Relaxed crystal structures

SrMnCmO4 (I4mm), relaxed in r2SCAN:
{"group": "I4mm", "cell": {"a": 3.823, "c": 12.479}, "sites": [["Sr", "2a", 0, 0, 0], ["Mn", "2a", 0, 0, 0.3577], ["Cm", "2a", 0, 0, 0.7158], ["O", "2a", 0, 0, 0.1909], ["O", "2a", 0, 0, 0.532], ["O", "4b", 0, 0.5, 0.349]]}

Sr2MnO3Cl (P4/nmm), relaxed in r2SCAN:
{"group": "P4/nmm", "origin": 2, "cell": {"a": 3.872, "c": 14.66}, "sites": [["Sr", "2c", 0.25, 0.25, 0.9078], ["Sr", "2c", 0.25, 0.25, 0.6592], ["Mn", "2c", 0.25, 0.25, 0.2091], ["O", "2c", 0.25, 0.25, 0.0748], ["O", "4f", 0.75, 0.25, 0.2283], ["Cl", "2c", 0.25, 0.25, 0.4231]]}

Sr2MnO3Cl (P4/nmm), relaxed in PBE+U:
{"group": "P4/nmm", "origin": 2, "cell": {"a": 3.92, "c": 14.966}, "sites": [["Sr", "2c", 0.25, 0.25, 0.9099], ["Sr", "2c", 0.25, 0.25, 0.6622], ["Mn", "2c", 0.25, 0.25, 0.208], ["O", "2c", 0.25, 0.25, 0.0728], ["O", "4f", 0.75, 0.25, 0.2279], ["Cl", "2c", 0.25, 0.25, 0.4191]]}

Sr2MnO2Cl2 (I4/mmm), relaxed in r2SCAN:
{"group": "I4/mmm", "cell": {"a": 4.14, "c": 15.151}, "sites": [["Mn", "2a", 0, 0, 0], ["O", "4c", 0, 0.5, 0], ["Sr", "4e", 0, 0, 0.3925], ["Cl", "4e", 0, 0, 0.1825]]}

Sr3Bi2Mn2O9 (Imm2), relaxed in r2SCAN:
{"group": "Imm2", "cell": {"a": 3.787, "b": 32.544, "c": 3.806}, "sites": [["Sr", "2b", 0, 0.5, 0], ["Sr", "4d", 0, 0.3837, -0.0006], ["Mn", "4d", 0, 0.059, 0.0001], ["Bi", "4d", 0, 0.1991, 0.0591], ["O", "2a", 0, 0, 0], ["O", "4d", 0, 0.0635, 0.5001], ["O", "4d", 0, 0.4363, 0.5009], ["O", "4d", 0, 0.136, -0.0091], ["O", "4d", 0, 0.3046, 0.8715]]}
